Relaxed crystal structures

Na2CrMoO4 (P2/m), relaxed in r2SCAN+U:
{"group": "P2/m", "cell": {"a": 5.397, "b": 3.039, "c": 5.622, "beta": 108.11}, "sites": [["Mo", "1a", 0, 0, 0], ["Cr", "1e", 0.5, 0.5, 0], ["Na", "1f", 0, 0.5, 0.5], ["Na", "1g", 0.5, 0, 0.5], ["O", "2m", 0.2787, 0, 0.7996], ["O", "2n", 0.7457, 0.5, 0.7908]]}

NiGaMoO4 (Imma), relaxed in r2SCAN+U:
{"group": "Imma", "cell": {"a": 6.049, "b": 5.914, "c": 8.563}, "sites": [["Mo", "4a", 0, 0, 0], ["Ni", "4d", 0.25, 0.25, 0.75], ["Ga", "4e", 0, 0.25, 0.3721], ["O", "8h", 0, 0.9917, 0.2473], ["O", "8i", 0.2532, 0.25, 0.9962]]}

ZnFeMoO4 (Imma), relaxed in r2SCAN+U:
{"group": "Imma", "cell": {"a": 6.095, "b": 6.009, "c": 8.681}, "sites": [["Mo", "4a", 0, 0, 0], ["Fe", "4d", 0.25, 0.25, 0.75], ["Zn", "4e", 0, 0.25, 0.3762], ["O", "8h", 0, 0.9796, 0.2439], ["O", "8i", 0.2447, 0.25, 0.9842]]}

CoCrMoO4 (Imma), relaxed in r2SCAN+U:
{"group": "Imma", "cell": {"a": 6.05, "b": 5.973, "c": 8.695}, "sites": [["Mo", "4a", 0, 0, 0], ["Cr", "4d", 0.25, 0.25, 0.75], ["Co", "4e", 0, 0.25, 0.3773], ["O", "8h", 0, 0.9741, 0.2442], ["O", "8i", 0.2463, 0.25, 0.9792]]}

Ni2FeGaMo2O8 (Pmma), relaxed in r2SCAN+U:
{"group": "Pmma", "cell": {"a": 6.038, "b": 5.981, "c": 8.559}, "sites": [["Mo", "4k", 0.25, 0.2582, 0.2507], ["Ni", "2c", 0, 0, 0.5], ["Ni", "2b", 0, 0.5, 0], ["Fe", "2e", 0.25, 0, 0.8775], ["Ga", "2f", 0.25, 0.5, 0.6209], ["O", "4k", 0.25, 0.2424, 0.499], ["O", "4k", 0.25, 0.2609, 0.0057], ["O", "4i", -0.0096, 0, 0.7456], ["O", "4j", 0.5069, 0.5, 0.2457]]}

Mg2FeAlMo2O8 (Pmma), relaxed in r2SCAN+U:
{"group": "Pmma", "cell": {"a": 5.991, "b": 5.972, "c": 8.616}, "sites": [["Mo", "4k", 0.25, 0.2465, 0.2479], ["Al", "2c", 0, 0, 0.5], ["Mg", "2b", 0, 0.5, 0], ["Fe", "2e", 0.25, 0, 0.8728], ["Mg", "2f", 0.25, 0.5, 0.6222], ["O", "4k", 0.25, 0.2136, 0.4931], ["O", "4k", 0.25, 0.255, 0.0018], ["O", "4i", 0.0071, 0, 0.7232], ["O", "4j", 0.49, 0.5, 0.2393]]}

Ni2FeInMo2O8 (Pmma), relaxed in r2SCAN+U:
{"group": "Pmma", "cell": {"a": 6.149, "b": 6.044, "c": 8.757}, "sites": [["Mo", "4k", 0.25, 0.2395, 0.2426], ["Ni", "2c", 0, 0, 0.5], ["Ni", "2b", 0, 0.5, 0], ["Fe", "2e", 0.25, 0, 0.8795], ["In", "2f", 0.25, 0.5, 0.6244], ["O", "4k", 0.25, 0.2268, 0.4838], ["O", "4k", 0.25, 0.2611, -0.0001], ["O", "4i", 0.0044, 0, 0.7443], ["O", "4j", 0.4813, 0.5, 0.234]]}

Mg2FeGaMo2O8 (Pmma), relaxed in r2SCAN+U:
{"group": "Pmma", "cell": {"a": 6.065, "b": 5.983, "c": 8.682}, "sites": [["Mo", "4k", 0.25, 0.2485, 0.2461], ["Ga", "2c", 0, 0, 0.5], ["Mg", "2b", 0, 0.5, 0], ["Fe", "2e", 0.25, 0, 0.8765], ["Mg", "2f", 0.25, 0.5, 0.6265], ["O", "4k", 0.25, 0.2219, 0.4915], ["O", "4k", 0.25, 0.2567, 0.0027], ["O", "4i", 0.0048, 0, 0.7327], ["O", "4j", 0.4898, 0.5, 0.2379]]}

Mg2FeScMo2O8 (Pmma), relaxed in r2SCAN+U:
{"group": "Pmma", "cell": {"a": 6.171, "b": 6.072, "c": 8.666}, "sites": [["Mo", "4k", 0.25, 0.259, 0.2445], ["Sc", "2c", 0, 0, 0.5], ["Mg", "2b", 0, 0.5, 0], ["Fe", "2e", 0.25, 0, 0.8824], ["Mg", "2f", 0.25, 0.5, 0.6282], ["O", "4k", 0.25, 0.2336, 0.4928], ["O", "4k", 0.25, 0.2598, 0.0041], ["O", "4i", -0.007, 0, 0.7483], ["O", "4j", 0.4926, 0.5, 0.2374]]}

Mg3NiFe2Sc2Mo4O16 (P2/m), relaxed in r2SCAN+U:
{"group": "P2/m", "cell": {"a": 6.19, "b": 6.015, "c": 8.708, "beta": 90.24}, "sites": [["Mo", "4o", 0.2487, 0.2509, 0.2446], ["Sc", "1c", 0, 0, 0.5], ["Sc", "1g", 0.5, 0, 0.5], ["Ni", "1b", 0, 0.5, 0], ["Mg", "1e", 0.5, 0.5, 0], ["Fe", "2m", 0.2504, 0, 0.882], ["Mg", "2n", 0.2516, 0.5, 0.6308], ["O", "4o", 0.2499, 0.2346, 0.4914], ["O", "4o", 0.2492, 0.2601, 0.0029], ["O", "2m", 0.0026, 0, 0.7456], ["O", "2m", 0.4988, 0, 0.7464], ["O", "2n", 0.486, 0.5, 0.2367], ["O", "2n", 0.011, 0.5, 0.2373]]}

Mg2FeScMo2O8 (Pmma), relaxed in HSE06:
{"group": "Pmma", "cell": {"a": 6.226, "b": 5.799, "c": 8.716}, "sites": [["Mo", "4k", 0.25, 0.2766, 0.2445], ["Sc", "2c", 0, 0, 0.5], ["Mg", "2b", 0, 0.5, 0], ["Fe", "2e", 0.25, 0, 0.8799], ["Mg", "2f", 0.25, 0.5, 0.6277], ["O", "4k", 0.25, 0.2382, 0.4875], ["O", "4k", 0.25, 0.2581, 0.0098], ["O", "4i", -0.0099, 0, 0.7472], ["O", "4j", 0.5043, 0.5, 0.2359]]}
